Relaxed crystal structures

FeN3O3Cl (P63mc), relaxed in r2SCAN+U+rVV10:
{"group": "P6_3mc", "cell": {"a": 7.18, "c": 5.89}, "sites": [["Fe", "2b", "1/3", "2/3", 0], ["N", "6c", 0.2001, 0.7999, 0.1086], ["Cl", "2b", "1/3", "2/3", 0.6156], ["O", "6c", 0.1321, 0.8679, 0.2412]]}

La3FeO6 (Cmc21), relaxed in r2SCAN+U+rVV10:
{"group": "Cmc2_1", "cell": {"a": 9.366, "b": 11.782, "c": 5.701}, "sites": [["La", "4a", 0, 0.1056, 0], ["La", "8b", 0.1935, 0.3931, 0.0375], ["Fe", "4a", 0, 0.3086, 0.5723], ["O", "4a", 0, 0.2848, 0.2447], ["O", "4a", 0, 0.4561, 0.7049], ["O", "8b", 0.1525, 0.2401, 0.7396], ["O", "8b", 0.1593, 0.0117, 0.2711]]}

TmFeO3 (Pnma), relaxed in r2SCAN+U+rVV10:
{"group": "Pnma", "cell": {"a": 5.549, "b": 7.543, "c": 5.19}, "sites": [["Tm", "4c", 0.073, 0.25, 0.4781], ["Fe", "4a", 0, 0, 0], ["O", "4c", 0.4537, 0.25, 0.6225], ["O", "8d", 0.1931, 0.5622, 0.6889]]}

Fe2O(BO3) (P21/c), relaxed in r2SCAN+U+rVV10:
{"group": "P2_1/c", "cell": {"a": 3.116, "b": 9.329, "c": 9.998, "beta": 108.09}, "sites": [["Fe", "4e", 0.0486, 0.1034, 0.3117], ["Fe", "4e", 0.3221, 0.6176, 0.5664], ["B", "4e", 0.3597, 0.1668, 0.6289], ["O", "4e", 0.1339, 0.505, 0.3864], ["O", "4e", 0.2396, 0.2433, 0.5031], ["O", "4e", 0.3709, 0.0226, 0.6283], ["O", "4e", 0.4705, 0.2412, 0.7562]]}

Cs4Fe2O5 (C2/c), relaxed in r2SCAN+U+rVV10:
{"group": "C2/c", "cell": {"a": 7.368, "b": 18.036, "c": 7.625, "beta": 107.04}, "sites": [["Cs", "4e", 0, 0.0195, 0.25], ["Cs", "4e", 0, 0.4645, 0.25], ["Cs", "8f", 0.155, 0.3215, 0.6143], ["Fe", "8f", 0.149, 0.1577, 0.9013], ["O", "4c", 0.25, 0.25, 0], ["O", "8f", 0.1226, 0.1511, 0.6417], ["O", "8f", 0.2208, 0.4193, 0.9652]]}

K3NaFe2O8 (P-3m1), relaxed in r2SCAN+U+rVV10:
{"group": "P-3m1", "cell": {"a": 5.712, "c": 7.428}, "sites": [["K", "1a", 0, 0, 0], ["K", "2d", "1/3", "2/3", 0.3444], ["Na", "1b", 0, 0, 0.5], ["Fe", "2d", "1/3", "2/3", 0.7803], ["O", "2d", "1/3", "2/3", 0.9976], ["O", "6i", 0.1786, 0.8214, 0.6985]]}

CaFeSi2O6 (C2/c), relaxed in r2SCAN+U+rVV10:
{"group": "C2/c", "cell": {"a": 9.817, "b": 8.984, "c": 5.231, "beta": 104.34}, "sites": [["Ca", "4e", 0, 0.1983, 0.25], ["Fe", "4e", 0, 0.5903, 0.25], ["Si", "8f", 0.2117, 0.0933, 0.7671], ["O", "8f", 0.1198, 0.408, 0.1543], ["O", "8f", 0.1362, 0.2473, 0.6738], ["O", "8f", 0.1493, 0.0217, 0.0098]]}
